Relaxed structures from a DFT study of P substituting for Co at the coincidence interface of B20 CoSi(001) with O-terminated α-quartz SiO2(0001)

They can include metastable forms and reference structures, such as a clean host or a free molecule. Learned potentials proposed many of the starting structures, and made any amorphous part.

A periodic cell (Co80O84PSi116), relaxed in r2SCAN with the first 53 atoms held:
281
Lattice="8.7644 0 0 -4.3822 17.5288 0 0.4487 0.4788 22.386" pbc="T T T"
Si 4.961 2.106 0.055
Si 5.24 7.024 0.192
Co 1.742 8.999 0.379
Si 0.798 11.449 0.407
Si 0.875 2.585 0.453
Si -3.545 15.672 0.505
Si 0.904 15.664 0.513
Co 1.72 0.313 0.612
Co 6.08 4.742 0.554
Co 1.71 4.808 0.555
Si 0.775 6.864 0.585
Co 6.117 9.206 0.722
Co 1.696 13.531 0.729
Co 6.09 0.322 0.773
Co -2.66 13.545 0.801
Si -0.496 4.602 1.247
Si 8.269 0.207 1.279
Si -0.508 8.976 1.32
Si 3.877 13.313 1.329
Si 3.868 0.141 1.441
Co 3.057 2.437 1.383
Si 3.843 4.599 1.356
Co -1.408 6.84 1.446
Co 3.075 6.915 1.446
Si 3.875 9.056 1.356
Co -1.292 11.284 1.366
Si -0.504 13.457 1.439
Co 7.423 2.461 1.516
Co 2.893 11.208 1.535
Co -1.381 15.606 1.588
Co 3.031 15.618 1.562
Si 5.923 9.866 20.24
Si 1.779 1.91 20.289
Si 1.935 6.838 20.293
Si 1.665 12.05 20.29
Si -2.712 14.77 20.303
Si 1.408 17.558 20.334
Si 5.902 5.007 20.362
O 5.599 11.293 20.96
O 2.257 5.487 21.055
O 2.32 0.68 21.152
O 5.605 1.396 21.216
O 0.958 2.953 21.24
O -2.026 13.551 21.185
O 5.63 6.295 21.336
O 5.339 15.816 21.296
O 1.158 16.252 21.252
O 1.503 8 21.426
O 6.083 8.739 21.401
O 1.635 10.843 21.438
O 1.351 13.187 21.415
O 6.093 3.86 21.544
Si -2.283 12.115 22.076
Co 0.835 1.567 2.689
Co 5.188 1.592 2.738
Si 1.704 3.799 2.692
Si 6.033 3.793 2.653
Co 0.838 5.944 2.711
Co 5.182 5.955 2.683
Si 1.688 8.2 2.691
Si 6.038 8.173 2.727
Co 0.755 10.287 2.694
Co 5.196 10.339 2.789
Si -2.736 12.514 2.776
Si 1.659 12.567 2.792
Co 0.802 14.727 2.842
Co 5.149 14.711 2.783
Si -2.724 16.947 2.786
Si 1.684 16.943 2.814
Si -1.331 5.95 3.522
Si 3.061 5.976 3.542
Si -1.356 10.357 3.542
Si 3.047 1.589 3.563
Si 7.439 1.592 3.572
Co -0.409 3.725 3.601
Co 3.928 3.719 3.602
Co -0.444 8.098 3.616
Co 3.937 8.118 3.635
Si 3.043 10.356 3.584
Si -1.356 14.735 3.644
Si 3.037 14.736 3.636
Co -0.463 12.483 3.67
Co 3.911 12.484 3.686
Co -0.458 16.879 3.7
Co 3.94 16.888 3.676
Co 1.724 0.277 4.948
Co 6.133 0.264 4.947
Si 5.251 2.401 4.935
Co 1.746 4.634 4.884
Co 6.124 4.63 4.856
Si 0.88 6.781 4.926
Si 5.252 6.767 4.914
Co 1.733 9.033 4.884
Co 6.103 9.023 4.895
Co -2.671 13.411 4.943
Si 0.868 2.4 4.958
Si 0.855 11.167 4.96
Si 5.241 11.173 4.987
Co 1.727 13.405 4.97
Si -3.549 15.561 5.015
Si 0.858 15.569 5.03
Si -0.498 4.6 5.736
Si 3.885 4.587 5.734
Si -0.528 8.987 5.735
Si 3.848 0.206 5.845
Si 8.249 0.214 5.824
Co 3.004 2.435 5.833
Co 7.401 2.472 5.815
Co -1.374 6.819 5.754
Co 3.016 6.829 5.795
Si 3.871 8.977 5.767
Co -1.383 11.226 5.842
Co 2.969 11.226 5.848
Si -0.52 13.37 5.802
Si 3.859 13.362 5.824
Co -1.413 15.633 5.853
Co 2.988 15.628 5.886
Co 5.192 1.53 7.049
Co 0.773 1.545 7.14
Si 1.687 3.751 7.121
Si 6.067 3.753 7.141
Co 0.832 5.916 7.073
Co 5.222 5.912 7.055
Si 1.709 8.132 7.132
Si 6.066 8.149 7.091
Co 0.822 10.244 7.061
Co 5.169 10.289 7.107
Co 0.804 14.685 7.126
Si -2.733 12.543 7.193
Co 5.136 14.719 7.164
Si -2.742 16.918 7.245
Si 1.644 12.485 7.348
Si 1.644 16.94 7.303
Si 7.366 1.541 7.918
Co 3.948 3.751 7.917
Si 3.067 5.941 7.925
Si -1.301 6.011 7.893
Co -0.443 8.105 7.924
Si 3.01 10.295 7.923
Si -1.382 14.665 7.864
Si 2.925 14.655 7.943
Si 3.171 1.599 8.042
Co -0.434 3.709 8.023
Co 3.923 8.06 8.037
Si -1.238 10.422 8.02
Co 3.902 12.488 8.016
Co -0.542 12.586 8.031
Co -0.465 16.803 8.2
Co 3.838 16.942 8.161
Co 1.762 0.356 9.243
Co 6.286 4.693 9.232
Co 6.158 9.056 9.162
Co 1.728 4.652 9.274
Si 5.343 6.795 9.334
Co -2.744 13.354 9.346
Si 0.899 6.883 9.402
Co 1.812 8.933 9.378
Co 0.693 11.097 9.444
Si 5.25 11.112 9.44
Co 1.638 15.874 9.426
Si 0.986 2.443 9.492
Co 5.941 0.811 9.641
Co 1.916 13.287 9.617
Si -2.666 15.676 9.738
Co 3.985 14.945 9.799
P 7.234 2.784 9.942
Si 4.105 4.667 9.917
Co -0.498 14.716 9.878
Si -0.477 9.143 9.982
Co 2.947 11.072 9.974
Co 3.191 2.493 10.097
Si -0.376 4.964 10.141
Co -1.286 7.035 10.117
Si 4.048 9.031 10.139
Co 3.036 6.673 10.219
Si -0.856 12.522 10.379
Si 3.319 17.062 10.409
Si -0.662 17.63 10.361
Si 4.082 12.885 10.613
Si 1.678 14.667 11.292
Si 1.97 5.098 11.409
Si 1.629 10.008 11.411
Si 5.686 1.81 11.494
O 4.074 8.068 11.571
O 0.233 4.966 11.864
O 3.94 17.563 11.855
O 4.349 2.632 12.017
O 7.17 6.839 12.005
O -1.196 12.133 11.961
O 0.172 14.911 12.001
O -0.94 17.204 11.972
O 0.168 9.938 12.213
O 4.314 12.732 12.242
O 2.542 14.659 12.688
O 6.627 1.802 12.822
O 2.57 4.423 12.76
O 2.524 9.72 12.773
Si -0.648 6.001 12.935
Si -0.408 16.069 13.007
Si 3.659 8.614 13.069
Si -0.516 11.157 13.057
Si 7.979 0.935 13.159
Si 3.714 3.428 13.316
Si 3.682 13.72 13.35
O 0.434 1.912 13.578
O 0.53 6.827 13.663
O 4.908 9.303 13.782
O 0.586 12.019 13.866
O 4.822 14.681 13.923
O 0.721 16.799 13.893
O 4.848 4.28 14.042
O 7.404 5.007 13.99
O 3.066 7.425 13.991
O -1.449 15.338 13.998
O -1.515 10.435 14.071
O 2.994 2.34 14.249
O 3.214 17.522 14.408
O 3.039 12.826 14.522
Si 1.497 2.043 14.809
Si 1.679 7.075 14.765
Si 6.065 9.67 14.834
Si 6.17 4.572 14.934
Si -2.648 14.68 14.869
Si 1.645 12.237 15.069
Si 1.802 17.074 15.063
O -2.367 13.18 15.437
O 1.526 0.626 15.545
O 6.569 8.305 15.545
O 1.893 5.746 15.638
O 6.547 3.217 15.716
O 1.23 8.298 15.713
O 1.105 3.233 15.822
O 1.982 10.83 15.763
O 2.086 15.707 15.854
O 5.641 0.733 16.022
O 5.836 5.775 15.953
O 5.527 10.701 15.955
O 1.036 13.289 16.144
O -2.97 15.582 16.154
Si 6.11 7.208 16.648
Si 1.486 9.585 16.648
Si 5.9 12.141 16.593
Si 1.452 4.574 16.66
Si -3.009 17.08 16.73
Si 6.009 2.12 16.785
Si 1.471 14.654 16.909
O 4.727 7.69 17.33
O 4.547 12.638 17.32
O 0.101 9.988 17.37
O 4.7 2.706 17.514
O 0.107 4.972 17.461
O 4.35 17.25 17.509
O 0.159 15.313 17.561
O 2.697 4.388 17.663
O 2.628 9.269 17.732
O -1.664 11.954 17.674
O -1.712 17.257 17.665
O 7.194 1.863 17.843
O 7.278 7.056 17.755
O 2.611 14.329 18.007
Si 3.823 8.451 18.428
Si -0.632 10.959 18.427
Si 3.786 3.573 18.532
Si -0.533 5.998 18.538
Si 3.787 13.361 18.547
Si -0.666 16.354 18.491
Si 8.166 0.8 18.585
O 0.7 1.555 19.129
O 0.353 17.433 19.124
O 4.735 9.515 19.232
O 0.466 11.841 19.231
O 4.747 4.625 19.327
O 0.655 6.785 19.28
O 4.903 14.194 19.34
O 3.208 7.388 19.458
O -1.438 10.011 19.46
O 3.057 12.26 19.507
O -1.491 15.431 19.513
O 3.052 2.622 19.575
O 7.3 5.185 19.588
O 2.913 17.581 19.723

A periodic cell (Co80O84PSi116), relaxed in r2SCAN with the first 53 atoms held:
281
Lattice="8.7644 0 0 -4.3822 17.5288 0 0.4487 0.4788 22.386" pbc="T T T"
Si 4.961 2.106 0.055
Si 5.24 7.024 0.192
Co 1.742 8.999 0.379
Si 0.798 11.449 0.407
Si 0.875 2.585 0.453
Si -3.545 15.672 0.505
Si 0.904 15.664 0.513
Co 1.72 0.313 0.612
Co 6.08 4.742 0.554
Co 1.71 4.808 0.555
Si 0.775 6.864 0.585
Co 6.117 9.206 0.722
Co 1.696 13.531 0.729
Co 6.09 0.322 0.773
Co -2.66 13.545 0.801
Si -0.496 4.602 1.247
Si 8.269 0.207 1.279
Si -0.508 8.976 1.32
Si 3.877 13.313 1.329
Si 3.868 0.141 1.441
Co 3.057 2.437 1.383
Si 3.843 4.599 1.356
Co -1.408 6.84 1.446
Co 3.075 6.915 1.446
Si 3.875 9.056 1.356
Co -1.292 11.284 1.366
Si -0.504 13.457 1.439
Co 7.423 2.461 1.516
Co 2.893 11.208 1.535
Co -1.381 15.606 1.588
Co 3.031 15.618 1.562
Si 5.923 9.866 20.24
Si 1.779 1.91 20.289
Si 1.935 6.838 20.293
Si 1.665 12.05 20.29
Si -2.712 14.77 20.303
Si 1.408 17.558 20.334
Si 5.902 5.007 20.362
O 5.599 11.293 20.96
O 2.257 5.487 21.055
O 2.32 0.68 21.152
O 5.605 1.396 21.216
O 0.958 2.953 21.24
O -2.026 13.551 21.185
O 5.63 6.295 21.336
O 5.339 15.816 21.296
O 1.158 16.252 21.252
O 1.503 8 21.426
O 6.083 8.739 21.401
O 1.635 10.843 21.438
O 1.351 13.187 21.415
O 6.093 3.86 21.544
Si -2.283 12.115 22.076
Co 0.838 1.565 2.688
Co 5.19 1.586 2.74
Si 1.706 3.795 2.69
Si 6.033 3.789 2.653
Co 0.835 5.938 2.709
Co 5.181 5.949 2.684
Si 1.683 8.195 2.688
Si 6.033 8.167 2.724
Co 0.751 10.283 2.692
Co 5.19 10.335 2.787
Si -2.741 12.509 2.772
Si 1.654 12.564 2.792
Co 0.802 14.723 2.844
Co 5.148 14.711 2.784
Si -2.723 16.944 2.783
Si 1.684 16.938 2.815
Si -1.336 5.942 3.523
Si 3.06 5.968 3.539
Si -1.364 10.348 3.538
Si 3.052 1.584 3.562
Si 7.442 1.584 3.569
Co -0.406 3.72 3.598
Co 3.932 3.71 3.604
Co -0.45 8.088 3.612
Co 3.932 8.109 3.631
Si 3.033 10.346 3.579
Si -1.354 14.73 3.644
Si 3.029 14.729 3.636
Co -0.466 12.478 3.668
Co 3.902 12.479 3.674
Co -0.451 16.869 3.702
Co 3.94 16.884 3.677
Co 1.743 0.27 4.944
Si 5.26 2.396 4.941
Co 1.754 4.625 4.876
Co 6.125 4.619 4.86
Si 0.871 6.766 4.924
Si 5.245 6.754 4.915
Co 1.717 9.019 4.878
Co 6.086 9.011 4.89
Co -2.672 13.404 4.937
Co 6.133 0.258 4.952
Si 0.877 2.395 4.955
Si 0.833 11.149 4.957
Si 5.222 11.16 4.975
Co 1.695 13.397 4.977
Si -3.538 15.564 4.998
Si 0.848 15.554 5.056
Si -0.501 4.585 5.727
Si 3.886 4.569 5.738
Si -0.548 8.965 5.73
Si 3.872 0.211 5.835
Si 8.25 0.2 5.832
Co 3.024 2.418 5.845
Co 7.401 2.449 5.798
Co -1.386 6.804 5.764
Co 3.007 6.813 5.796
Si 3.85 8.959 5.757
Co -1.404 11.206 5.827
Co 2.947 11.206 5.836
Si 3.832 13.344 5.8
Si -0.523 13.362 5.806
Co -1.381 15.629 5.873
Co 2.965 15.619 5.881
Co 0.782 1.53 7.109
Co 5.216 1.508 7.072
Si 1.701 3.73 7.124
Co 0.83 5.89 7.064
Co 5.2 5.894 7.06
Si 1.677 8.108 7.131
Si 6.041 8.127 7.087
Co 0.788 10.217 7.056
Co 5.136 10.268 7.098
Co 5.122 14.7 7.099
Si 6.098 3.723 7.174
Si -2.783 12.504 7.168
Si -2.698 16.949 7.205
Si 1.612 12.436 7.336
Co 0.777 14.651 7.251
Si 1.69 16.956 7.324
Co 3.955 3.738 7.926
Si 3.046 5.934 7.926
Si 7.462 5.977 7.917
Co -0.47 8.077 7.926
Si 2.965 10.258 7.906
Si -1.508 14.633 7.854
Si 2.977 14.669 7.928
Si 7.398 1.54 7.963
Co -0.412 3.763 7.955
Co 3.886 8.059 8.032
Si -1.278 10.387 7.993
Co 3.838 12.467 7.986
Co -0.592 12.567 7.999
Si 3.213 1.595 8.1
Co 3.935 16.88 8.166
Co -0.442 16.774 8.251
Co 1.738 0.385 9.236
Co 6.177 4.713 9.208
Co 6.105 9.04 9.159
Co 1.714 4.641 9.26
Si 5.303 6.792 9.327
Co -2.839 13.354 9.307
Si 0.825 6.791 9.409
Co 1.727 8.904 9.381
Co 0.583 11.092 9.449
Si 5.165 11.085 9.396
Si 0.799 2.429 9.517
Co 1.771 13.402 9.533
Si -3.031 15.751 9.49
Co 1.816 16.059 9.492
Co 5.423 0.884 9.618
P 0.09 14.822 9.555
Co 7.238 2.63 9.857
Si 4.044 4.681 9.923
Co 2.85 11.076 9.934
Co 3.835 14.832 9.883
Si -0.535 9.118 9.974
Co 3.081 2.531 10.132
Co -1.322 6.989 10.129
Si 3.965 9.027 10.13
Si 7.644 0.245 10.193
Si -0.492 4.728 10.163
Co 2.982 6.681 10.208
Si -0.991 12.533 10.339
Si -0.862 17.729 10.541
Si 4.027 12.805 10.633
Si 5.709 2.143 11.402
Si 1.919 5.102 11.409
Si 1.571 10.029 11.416
Si 1.909 14.871 11.388
O 4.037 8.095 11.572
O 3.856 17.728 11.751
O 0.23 4.952 11.885
O 4.29 2.773 12.02
O 7.154 6.807 11.991
O -1.185 12.297 11.967
O -1.069 16.989 12.01
O 0.119 10.043 12.225
O 4.272 12.6 12.252
O 0.517 14.935 12.281
O 2.926 14.836 12.662
O 6.572 1.937 12.796
O 2.559 4.548 12.798
O 2.468 9.723 12.772
Si -0.651 5.992 12.932
Si 7.919 1.055 13.098
Si 3.623 8.64 13.072
Si -0.547 11.27 13.059
Si -0.309 16.05 13.105
Si 3.681 3.519 13.345
Si 3.824 13.691 13.357
O 0.401 1.989 13.561
O 0.503 6.855 13.661
O 4.864 9.341 13.794
O 0.563 12.087 13.892
O 5.091 14.48 13.894
O 0.668 17.024 13.934
O 7.396 5.017 13.997
O 3.047 7.442 13.989
O -1.597 10.549 14.027
O 4.823 4.33 14.104
O 2.951 2.411 14.244
O -1.247 15.275 14.164
O 3.196 17.604 14.338
O 3.026 12.91 14.514
Si 1.46 2.084 14.796
Si 1.658 7.096 14.761
Si 6.037 9.732 14.823
Si 6.166 4.614 14.958
Si -2.499 14.641 14.956
Si 1.647 12.295 15.073
Si 1.814 17.17 15.059
O 1.515 0.655 15.513
O 6.576 8.375 15.534
O 1.871 5.767 15.636
O -2.215 13.186 15.611
O 1.228 8.331 15.706
O 1.073 3.25 15.843
O 6.559 3.279 15.762
O 1.979 10.873 15.751
O 2.07 15.76 15.799
O 5.856 5.841 15.955
O 5.508 10.739 15.969
O 5.71 0.782 16.094
O -3.003 15.61 16.133
O 1.054 13.332 16.165
Si 6.12 7.275 16.642
Si 1.484 9.623 16.634
Si 1.429 4.597 16.663
Si 5.902 12.143 16.671
Si -3.029 17.113 16.702
Si 6.028 2.185 16.832
Si 1.479 14.722 16.887
O 4.728 7.742 17.317
O 4.52 12.675 17.311
O 0.092 10.017 17.356
O 4.689 2.747 17.525
O 0.084 5.013 17.451
O 0.161 15.369 17.541
O 4.32 17.308 17.465
O 2.67 4.414 17.676
O 2.62 9.305 17.728
O -1.741 17.275 17.658
O 7.279 7.115 17.762
O -1.737 11.905 17.809
O 7.195 1.947 17.916
O 2.621 14.407 17.993
Si 3.811 8.478 18.422
Si 3.766 3.6 18.54
Si -0.548 6.034 18.534
Si -0.637 10.928 18.467
Si 3.768 13.406 18.537
Si -0.685 16.381 18.485
Si 8.156 0.826 18.583
O 0.706 1.542 19.137
O 0.328 17.451 19.142
O 4.728 9.534 19.235
O 4.728 4.645 19.343
O 0.647 6.794 19.291
O 0.457 11.825 19.25
O 4.896 14.204 19.345
O 3.196 7.404 19.444
O -1.412 9.952 19.498
O 3.036 12.296 19.485
O -1.499 15.433 19.498
O 3.044 2.634 19.578
O 7.286 5.204 19.573
O 2.904 17.575 19.705

A periodic cell (Co80O84PSi116), relaxed in r2SCAN with the first 53 atoms held:
281
Lattice="8.7644 0 0 -4.3822 17.5288 0 0.4487 0.4788 22.386" pbc="T T T"
Si 4.961 2.106 0.055
Si 5.24 7.024 0.192
Co 1.742 8.999 0.379
Si 0.798 11.449 0.407
Si 0.875 2.585 0.453
Si -3.545 15.672 0.505
Si 0.904 15.664 0.513
Co 1.72 0.313 0.612
Co 6.08 4.742 0.554
Co 1.71 4.808 0.555
Si 0.775 6.864 0.585
Co 6.117 9.206 0.722
Co 1.696 13.531 0.729
Co 6.09 0.322 0.773
Co -2.66 13.545 0.801
Si -0.496 4.602 1.247
Si 8.269 0.207 1.279
Si -0.508 8.976 1.32
Si 3.877 13.313 1.329
Si 3.868 0.141 1.441
Co 3.057 2.437 1.383
Si 3.843 4.599 1.356
Co -1.408 6.84 1.446
Co 3.075 6.915 1.446
Si 3.875 9.056 1.356
Co -1.292 11.284 1.366
Si -0.504 13.457 1.439
Co 7.423 2.461 1.516
Co 2.893 11.208 1.535
Co -1.381 15.606 1.588
Co 3.031 15.618 1.562
Si 5.923 9.866 20.24
Si 1.779 1.91 20.289
Si 1.935 6.838 20.293
Si 1.665 12.05 20.29
Si -2.712 14.77 20.303
Si 1.408 17.558 20.334
Si 5.902 5.007 20.362
O 5.599 11.293 20.96
O 2.257 5.487 21.055
O 2.32 0.68 21.152
O 5.605 1.396 21.216
O 0.958 2.953 21.24
O -2.026 13.551 21.185
O 5.63 6.295 21.336
O 5.339 15.816 21.296
O 1.158 16.252 21.252
O 1.503 8 21.426
O 6.083 8.739 21.401
O 1.635 10.843 21.438
O 1.351 13.187 21.415
O 6.093 3.86 21.544
Si -2.283 12.115 22.076
Si 6.03 3.792 2.645
Co 0.835 1.565 2.681
Co 5.192 1.588 2.741
Si 1.701 3.8 2.682
Co 0.836 5.947 2.708
Co 5.179 5.956 2.683
Si 1.685 8.204 2.691
Si 6.036 8.177 2.727
Co 0.752 10.289 2.697
Co 5.194 10.342 2.792
Si -2.734 12.515 2.78
Si 1.659 12.567 2.795
Co 0.804 14.726 2.844
Co 5.153 14.71 2.786
Si -2.723 16.942 2.783
Si 1.688 16.943 2.816
Si 3.049 1.583 3.545
Si -1.335 5.955 3.52
Si 3.061 5.979 3.539
Si -1.359 10.36 3.546
Si 7.441 1.587 3.568
Co -0.412 3.732 3.584
Co 3.924 3.715 3.594
Co -0.45 8.099 3.62
Co 3.933 8.126 3.632
Si 3.039 10.36 3.587
Si -1.351 14.736 3.649
Si 3.041 14.734 3.636
Co -0.462 12.485 3.677
Co 3.911 12.484 3.69
Co -0.449 16.875 3.701
Co 3.944 16.887 3.677
Co 6.114 4.637 4.843
Co 1.747 0.283 4.934
Si 0.864 2.4 4.925
Si 5.248 2.41 4.938
Co 1.741 4.633 4.864
Si 0.871 6.783 4.921
Si 5.245 6.779 4.912
Co 1.725 9.035 4.887
Co 6.094 9.027 4.898
Co 6.119 0.271 4.962
Si 0.85 11.168 4.968
Si 5.239 11.177 4.996
Co -2.661 13.411 4.952
Co 1.73 13.404 4.974
Si -3.533 15.561 5.016
Si 0.866 15.566 5.038
Si -0.496 4.597 5.711
Si 3.87 4.58 5.72
Si -0.538 8.983 5.741
Si 3.871 0.224 5.835
Si 8.25 0.205 5.818
Co 7.406 2.442 5.795
Co 3.004 2.481 5.837
Co -1.394 6.817 5.766
Co 3.009 6.837 5.782
Si 3.862 8.986 5.766
Co -1.388 11.221 5.849
Si -0.514 13.371 5.821
Si 3.863 13.361 5.831
Co 2.965 11.229 5.856
Co -1.391 15.638 5.871
Co 2.996 15.624 5.883
Co 5.141 5.88 7.045
Co 0.786 1.536 7.078
Co 5.215 1.59 7.098
Si 1.655 3.745 7.117
Si 6.116 3.804 7.057
Co 0.826 5.913 7.06
Si 1.688 8.134 7.132
Si 6.057 8.152 7.097
Co 0.805 10.242 7.068
Co 5.157 10.291 7.12
Co 0.821 14.697 7.143
Si -2.727 12.547 7.213
Co 5.153 14.716 7.159
Si -2.721 16.915 7.231
Si 1.69 16.971 7.303
Si 1.644 12.493 7.352
Si 3.048 1.567 7.919
Co -0.441 3.755 7.939
Si -1.295 5.989 7.915
Si 3.008 5.996 7.905
Co -0.454 8.085 7.932
Si 2.987 10.297 7.936
Si -1.347 14.686 7.91
Si 7.462 1.54 7.99
Co 3.907 8.079 8.038
Si -1.25 10.418 8.04
Co 3.895 12.491 8.029
Co -0.541 12.567 8.028
Si 2.951 14.667 7.956
Co 3.9 16.913 8.143
Co -0.444 16.882 8.15
P 5.19 2.731 9.013
Co 6.137 4.69 9.138
Co 1.686 0.392 9.243
Co 1.743 4.63 9.244
Co 6.141 9.05 9.173
Si 5.298 6.784 9.315
Si 0.815 6.789 9.425
Co 1.765 8.908 9.384
Co 0.69 11.095 9.439
Co -2.717 13.399 9.352
Co 1.725 15.998 9.421
Si 5.248 11.126 9.453
Si 0.791 2.46 9.575
Co 1.839 13.331 9.608
Si -2.731 15.717 9.739
Co 5.391 0.77 9.761
Si 3.967 4.667 9.766
Co 3.938 14.98 9.845
Co 3.236 2.431 9.912
Co 7.222 2.593 9.949
Si -0.5 9.086 9.991
Co 2.929 11.078 9.979
Co -0.52 14.994 9.954
Co -1.331 6.955 10.115
Si 4.02 9.037 10.141
Si -0.529 4.646 10.199
Co 2.978 6.683 10.212
Si 3.217 17.642 10.243
Si -0.746 12.67 10.37
Si -0.932 17.468 10.541
Si 4.061 12.916 10.588
Si 1.693 14.772 11.287
Si 1.889 5.137 11.413
Si 1.58 10.008 11.406
Si 5.838 2.052 11.567
O 4.03 8.061 11.565
O 3.84 17.601 11.796
O 0.23 4.966 11.915
O -1.131 12.241 11.935
O 4.435 2.807 12.041
O 7.124 6.787 11.986
O 0.186 15.023 12.007
O 0.123 9.976 12.213
O 4.267 12.73 12.218
O -1.175 17.193 12.179
O 2.576 4.491 12.731
O 2.571 14.718 12.671
O 2.484 9.72 12.761
Si -0.687 5.986 12.943
O 6.574 1.753 12.992
Si -0.55 11.211 13.042
Si 3.609 8.605 13.065
Si -0.441 16.079 13.106
Si 7.961 0.902 13.171
Si 3.711 3.502 13.323
Si 3.675 13.735 13.336
O 0.425 1.877 13.58
O 0.448 6.858 13.691
O 4.851 9.282 13.801
O 0.545 12.021 13.909
O 4.858 14.645 13.907
O 7.358 4.994 13.991
O 3.002 7.413 13.967
O -1.619 10.499 13.996
O 0.705 16.815 13.951
O -1.387 15.242 14.102
O 2.972 2.379 14.202
O 4.773 4.354 14.156
O 3.259 17.429 14.398
O 3.005 12.852 14.502
Si 1.501 2.035 14.792
Si 1.629 7.07 14.767
Si 6.031 9.684 14.816
Si -2.654 14.649 14.909
Si 6.144 4.594 14.974
Si 1.635 12.238 15.081
Si 1.836 17.059 15.079
O 1.575 0.616 15.528
O 6.584 8.334 15.527
O -2.386 13.155 15.483
O 1.854 5.729 15.618
O 6.539 3.241 15.748
O 1.223 8.292 15.736
O 1.997 10.821 15.749
O 1.097 3.208 15.83
O 2.091 15.682 15.868
O 5.715 0.727 16.049
O 5.869 5.807 15.996
O 5.505 10.685 15.969
O 1.042 13.265 16.186
O -3.017 15.577 16.164
Si 1.487 9.591 16.649
Si 5.871 12.117 16.625
Si 1.438 4.559 16.654
Si 6.135 7.252 16.654
Si -3.019 17.086 16.719
Si 6.016 2.131 16.805
Si 1.466 14.646 16.93
O 4.747 7.731 17.332
O 4.512 12.622 17.331
O 0.1 10.012 17.36
O 4.681 2.689 17.514
O 0.099 4.974 17.461
O 4.332 17.296 17.477
O 0.149 15.313 17.565
O 2.69 4.389 17.655
O 2.621 9.279 17.744
O -1.7 11.937 17.713
O -1.732 17.244 17.674
O 7.305 7.101 17.761
O 7.185 1.907 17.891
O 2.596 14.334 18.043
Si 3.821 8.462 18.432
Si -0.637 10.956 18.437
Si 3.78 3.573 18.526
Si -0.533 6.011 18.533
Si -0.673 16.355 18.495
Si 8.158 0.817 18.586
Si 3.778 13.362 18.56
O 0.702 1.55 19.135
O 0.346 17.434 19.128
O 4.725 9.527 19.242
O 0.461 11.843 19.236
O 4.748 4.62 19.326
O 0.659 6.784 19.281
O 4.908 14.192 19.337
O 3.21 7.389 19.456
O -1.43 9.995 19.47
O 3.062 12.256 19.522
O -1.486 15.429 19.525
O 3.047 2.629 19.578
O 7.293 5.202 19.581
O 2.911 17.577 19.717
